Relaxed surfaces of SrLaPt8B2 (P6/mmm)

Miller indices refer to the conventional cell with roughly a = 5.6 Å, c = 7.6 Å. A slab's termination, or an adsorbate's site, needn't be the most stable one. Unless it was free, the lattice is the bulk crystal's, which may come from another functional.

A (10-10) slab (4 B, 2 La, 16 Pt and 2 Sr atoms), relaxed in RPBE with the first 10 atoms held:
24
Lattice="5.5865 0 0 0 7.684 0 0 0 23.7035" pbc="T T F"
Pt 1.397 1.518 10.239
Pt 4.19 1.518 10.239
Pt 1.397 6.166 10.239
Pt 4.19 6.166 10.239
B 0 0 11.045
Pt 0 3.842 11.045
Sr 2.793 0 12.658
Pt 0 1.518 12.658
La 2.793 3.842 12.658
Pt 0 6.166 12.658
Sr 0 0 7.526
Pt 2.793 1.452 7.796
Pt 2.793 6.232 7.796
La 0 3.842 8.281
Pt 2.793 3.842 9.223
B 2.793 0 9.326
B 0 0 14.306
Pt 0 3.842 14.887
Pt 1.396 1.436 15.167
Pt 4.19 1.436 15.167
Pt 1.396 6.248 15.167
Pt 4.19 6.248 15.167
Pt 2.793 3.842 15.295
B 2.793 0 15.699

A (10-10) slab (4 B, 2 La, 16 Pt and 2 Sr atoms), relaxed in RPBE with the first 12 atoms held:
24
Lattice="5.5865 0 0 0 7.684 0 0 0 23.7035" pbc="T T F"
Sr 0 0 6.276
Pt 2.793 1.452 6.546
Pt 2.793 6.232 6.546
La 0 3.842 7.031
Pt 2.793 3.842 7.973
B 2.793 0 8.076
Pt 1.397 1.518 8.989
Pt 4.19 1.518 8.989
Pt 1.397 6.166 8.989
Pt 4.19 6.166 8.989
B 0 0 9.795
Pt 0 3.842 9.795
La 2.793 3.842 11.12
Pt 0 1.529 11.44
Pt 0 6.155 11.44
Sr 2.793 0 11.458
B 0 0 13.078
Pt 0 3.842 13.478
Pt 2.793 3.842 13.826
Pt 1.402 1.443 13.93
Pt 4.184 1.443 13.93
Pt 1.402 6.241 13.93
Pt 4.184 6.241 13.93
B 2.793 0 14.465

A (10-10) slab (4 B, 2 La, 16 Pt and 2 Sr atoms), relaxed in RPBE with the first 12 atoms held:
24
Lattice="5.5865 0 0 0 7.684 0 0 0 23.7035" pbc="T T F"
B 2.793 0 6.755
Pt 2.793 3.842 7.159
Pt 1.396 1.436 7.287
Pt 4.19 1.436 7.287
Pt 1.396 6.248 7.287
Pt 4.19 6.248 7.287
Pt 0 3.842 7.567
B 0 0 8.148
Sr 2.793 0 9.795
Pt 0 1.518 9.795
La 2.793 3.842 9.795
Pt 0 6.166 9.795
Pt 0 3.842 11.252
B 0 0 11.39
Pt 1.384 1.504 12.248
Pt 4.202 1.504 12.248
Pt 1.384 6.18 12.248
Pt 4.202 6.18 12.248
B 2.793 0 13.153
Pt 2.793 3.842 13.209
La 0 3.842 14.09
Pt 2.793 1.459 14.676
Pt 2.793 6.225 14.676
Sr 0 0 14.961

A (10-10) slab with O added as an adsorbate (8 B, 4 La, 1 O, 32 Pt and 4 Sr atoms), relaxed in RPBE with the first 24 atoms held:
49
Lattice="5.5865 7.684 0 -5.5865 7.684 0 0 0 23.7035" pbc="T T F"
B -2.793 7.684 6.755
B 2.793 7.684 6.755
Pt -2.793 3.842 7.159
Pt 2.793 3.842 7.159
Pt -4.19 6.248 7.287
Pt -1.396 6.248 7.287
Pt 1.396 6.248 7.287
Pt 4.19 6.248 7.287
Pt -4.19 9.12 7.287
Pt -1.396 9.12 7.287
Pt 1.396 9.12 7.287
Pt 4.19 9.12 7.287
Pt 0 3.842 7.567
Pt 0 11.526 7.567
B 0 0 8.148
B 0 7.684 8.148
Pt 0 1.518 9.795
La -2.793 3.842 9.795
La 2.793 3.842 9.795
Pt 0 6.166 9.795
Sr -2.793 7.684 9.795
Sr 2.793 7.684 9.795
Pt 0 9.202 9.795
Pt 0 13.85 9.795
Pt 0.009 11.536 11.23
Pt -0.003 3.841 11.314
B -5.557 7.69 11.392
B 0.026 7.685 11.393
Pt -4.16 9.213 12.142
Pt -4.181 6.196 12.234
Pt -1.371 6.163 12.222
Pt 1.4 6.17 12.206
Pt 1.418 9.217 12.215
Pt 4.227 6.23 12.265
Pt -1.337 9.173 12.295
Pt 4.228 9.183 12.266
B -2.759 7.662 13.138
B 2.797 7.688 13.125
Pt -2.694 11.582 13.058
Pt -2.702 3.82 13.238
La 0.082 11.538 14.06
La 0.185 3.715 14.375
Pt -2.849 9.236 14.544
Pt -2.806 6.187 14.644
Pt 2.744 6.228 14.65
Pt 2.708 9.101 14.672
Sr -0.062 7.67 14.926
Sr -0.008 0.043 15.196
O 0.982 2.131 15.672

A (10-10) slab (8 B, 4 La, 32 Pt and 4 Sr atoms), relaxed in RPBE with the first 24 atoms held:
48
Lattice="5.5865 7.684 0 -5.5865 7.684 0 0 0 23.7035" pbc="T T F"
B -2.793 7.684 6.755
B 2.793 7.684 6.755
Pt -2.793 3.842 7.159
Pt 2.793 3.842 7.159
Pt -4.19 6.248 7.287
Pt -1.396 6.248 7.287
Pt 1.396 6.248 7.287
Pt 4.19 6.248 7.287
Pt -4.19 9.12 7.287
Pt -1.396 9.12 7.287
Pt 1.396 9.12 7.287
Pt 4.19 9.12 7.287
Pt 0 3.842 7.567
Pt 0 11.526 7.567
B 0 0 8.148
B 0 7.684 8.148
Pt 0 1.518 9.795
La -2.793 3.842 9.795
La 2.793 3.842 9.795
Pt 0 6.166 9.795
Sr -2.793 7.684 9.795
Sr 2.793 7.684 9.795
Pt 0 9.202 9.795
Pt 0 13.85 9.795
Pt 0 11.526 11.25
Pt -0.002 3.842 11.253
B 0 0 11.395
B 0 7.684 11.395
Pt -4.201 6.178 12.247
Pt -1.385 6.179 12.246
Pt 1.385 6.178 12.247
Pt 4.201 6.177 12.245
Pt -4.201 9.189 12.247
Pt -1.385 9.191 12.245
Pt 1.385 9.19 12.247
Pt 4.201 9.189 12.246
Pt -2.793 3.842 13.209
Pt 2.792 3.841 13.209
B -2.794 7.683 13.15
B 2.793 7.683 13.151
La 0.001 3.84 14.089
La 0 11.525 14.088
Pt -2.794 6.225 14.675
Pt 2.796 6.224 14.674
Pt -2.791 9.141 14.673
Pt 2.793 9.141 14.674
Sr 0.001 0 14.958
Sr 0.002 7.683 14.955

A (10-10) slab with CO added as an adsorbate (8 B, 1 C, 4 La, 1 O, 32 Pt and 4 Sr atoms), relaxed in RPBE with the first 24 atoms held:
50
Lattice="5.5865 7.684 0 -5.5865 7.684 0 0 0 23.7035" pbc="T T F"
B -2.793 7.684 6.755
B 2.793 7.684 6.755
Pt -2.793 3.842 7.159
Pt 2.793 3.842 7.159
Pt -4.19 6.248 7.287
Pt -1.396 6.248 7.287
Pt 1.396 6.248 7.287
Pt 4.19 6.248 7.287
Pt -4.19 9.12 7.287
Pt -1.396 9.12 7.287
Pt 1.396 9.12 7.287
Pt 4.19 9.12 7.287
Pt 0 3.842 7.567
Pt 0 11.526 7.567
B 0 0 8.148
B 0 7.684 8.148
Pt 0 1.518 9.795
La -2.793 3.842 9.795
La 2.793 3.842 9.795
Pt 0 6.166 9.795
Sr -2.793 7.684 9.795
Sr 2.793 7.684 9.795
Pt 0 9.202 9.795
Pt 0 13.85 9.795
Pt 0.006 3.834 11.248
Pt -0.007 11.518 11.247
B -0.006 0.011 11.389
B 0.006 7.694 11.388
Pt -4.203 6.168 12.214
Pt -1.383 6.168 12.214
Pt 1.385 6.19 12.236
Pt 4.202 6.19 12.236
Pt -4.196 9.162 12.321
Pt -1.391 9.162 12.317
Pt 1.384 9.197 12.255
Pt 4.204 9.197 12.256
Pt 2.794 3.873 13.103
B -2.793 7.635 13.091
B 2.793 7.687 13.157
Pt 2.794 11.511 13.255
La 0.019 3.846 14.089
La -0.017 11.53 14.087
Pt -2.793 6.219 14.627
Pt 2.794 6.208 14.665
Pt 2.793 9.118 14.694
Pt -2.79 9.306 14.748
Sr 0.016 7.668 14.942
Sr 5.571 7.668 14.941
C -2.776 9.532 16.588
O -2.761 9.651 17.758

A (10-10) slab with CO added as an adsorbate (8 B, 1 C, 4 La, 1 O, 32 Pt and 4 Sr atoms), relaxed in RPBE with the first 24 atoms held:
50
Lattice="5.5865 7.684 0 -5.5865 7.684 0 0 0 23.7035" pbc="T T F"
B -2.793 7.684 6.755
B 2.793 7.684 6.755
Pt -2.793 3.842 7.159
Pt 2.793 3.842 7.159
Pt -4.19 6.248 7.287
Pt -1.396 6.248 7.287
Pt 1.396 6.248 7.287
Pt 4.19 6.248 7.287
Pt -4.19 9.12 7.287
Pt -1.396 9.12 7.287
Pt 1.396 9.12 7.287
Pt 4.19 9.12 7.287
Pt 0 3.842 7.567
Pt 0 11.526 7.567
B 0 0 8.148
B 0 7.684 8.148
Pt 0 1.518 9.795
La -2.793 3.842 9.795
La 2.793 3.842 9.795
Pt 0 6.166 9.795
Sr -2.793 7.684 9.795
Sr 2.793 7.684 9.795
Pt 0 9.202 9.795
Pt 0 13.85 9.795
Pt 0 3.843 11.249
Pt 0 11.525 11.249
B 0.013 7.684 11.396
B 5.571 7.684 11.397
Pt -4.199 6.178 12.247
Pt -1.387 6.176 12.247
Pt 1.387 6.167 12.246
Pt 4.201 6.164 12.248
Pt -4.199 9.19 12.247
Pt -1.387 9.192 12.247
Pt 1.387 9.201 12.246
Pt 4.201 9.204 12.248
B -2.793 7.684 13.013
B 2.795 7.684 13.165
Pt -2.795 3.881 13.318
Pt -2.795 11.487 13.318
La -0.005 3.842 14.1
La -0.005 11.526 14.1
Pt 2.793 6.205 14.677
Pt -2.789 6.3 14.72
Pt -2.789 9.068 14.72
Pt 2.793 9.163 14.677
Sr 0.105 7.684 14.919
Sr 5.479 7.684 14.93
C -2.8 7.684 16.24
O -2.834 7.684 17.444

A (10-10) slab with H added as an adsorbate (8 B, 1 H, 4 La, 32 Pt and 4 Sr atoms), relaxed in RPBE with the first 24 atoms held:
49
Lattice="5.5865 7.684 0 -5.5865 7.684 0 0 0 23.7035" pbc="T T F"
B -2.793 7.684 6.755
B 2.793 7.684 6.755
Pt -2.793 3.842 7.159
Pt 2.793 3.842 7.159
Pt -4.19 6.248 7.287
Pt -1.396 6.248 7.287
Pt 1.396 6.248 7.287
Pt 4.19 6.248 7.287
Pt -4.19 9.12 7.287
Pt -1.396 9.12 7.287
Pt 1.396 9.12 7.287
Pt 4.19 9.12 7.287
Pt 0 3.842 7.567
Pt 0 11.526 7.567
B 0 0 8.148
B 0 7.684 8.148
Pt 0 1.518 9.795
La -2.793 3.842 9.795
La 2.793 3.842 9.795
Pt 0 6.166 9.795
Sr -2.793 7.684 9.795
Sr 2.793 7.684 9.795
Pt 0 9.202 9.795
Pt 0 13.85 9.795
Pt -0.001 3.841 11.253
Pt 0 11.525 11.252
B 0 0.003 11.393
B 0 7.687 11.392
Pt -4.201 6.181 12.231
Pt -1.385 6.181 12.231
Pt 1.382 6.193 12.248
Pt 4.204 6.194 12.248
Pt -4.189 9.181 12.267
Pt -1.398 9.18 12.269
Pt 1.38 9.199 12.252
Pt 4.206 9.199 12.251
B -2.794 7.665 13.133
Pt 2.793 3.87 13.158
B 2.794 7.689 13.153
Pt 2.793 11.515 13.237
La 0.024 3.835 14.094
La -0.023 11.52 14.093
Pt -2.794 6.196 14.645
Pt 2.792 6.23 14.674
Pt 2.792 9.127 14.687
Pt -2.794 9.223 14.702
Sr -5.563 7.698 14.957
Sr -0.021 7.696 14.958
H -2.796 9.148 16.314

A (10-10) slab with H added as an adsorbate (8 B, 1 H, 4 La, 32 Pt and 4 Sr atoms), relaxed in RPBE with the first 24 atoms held:
49
Lattice="5.5865 7.684 0 -5.5865 7.684 0 0 0 23.7035" pbc="T T F"
B -2.793 7.684 6.755
B 2.793 7.684 6.755
Pt -2.793 3.842 7.159
Pt 2.793 3.842 7.159
Pt -4.19 6.248 7.287
Pt -1.396 6.248 7.287
Pt 1.396 6.248 7.287
Pt 4.19 6.248 7.287
Pt -4.19 9.12 7.287
Pt -1.396 9.12 7.287
Pt 1.396 9.12 7.287
Pt 4.19 9.12 7.287
Pt 0 3.842 7.567
Pt 0 11.526 7.567
B 0 0 8.148
B 0 7.684 8.148
Pt 0 1.518 9.795
La -2.793 3.842 9.795
La 2.793 3.842 9.795
Pt 0 6.166 9.795
Sr -2.793 7.684 9.795
Sr 2.793 7.684 9.795
Pt 0 9.202 9.795
Pt 0 13.85 9.795
Pt -0.001 3.842 11.242
Pt -0.001 11.526 11.242
B 0.002 7.684 11.397
B 5.581 7.684 11.397
Pt -4.2 6.178 12.242
Pt -1.389 6.177 12.242
Pt 1.384 6.168 12.248
Pt 4.199 6.167 12.248
Pt -4.2 9.19 12.242
Pt -1.389 9.191 12.242
Pt 1.384 9.2 12.248
Pt 4.199 9.201 12.248
B -2.795 7.684 13.099
B 2.792 7.684 13.153
Pt -2.796 3.867 13.288
Pt -2.796 11.501 13.288
La -0.003 3.842 14.087
La -0.003 11.526 14.087
Pt 2.791 6.22 14.678
Pt -2.795 6.253 14.697
Pt -2.795 9.115 14.697
Pt 2.791 9.148 14.678
Sr 0.04 7.684 14.913
Sr 5.542 7.684 14.912
H -2.796 7.684 15.832
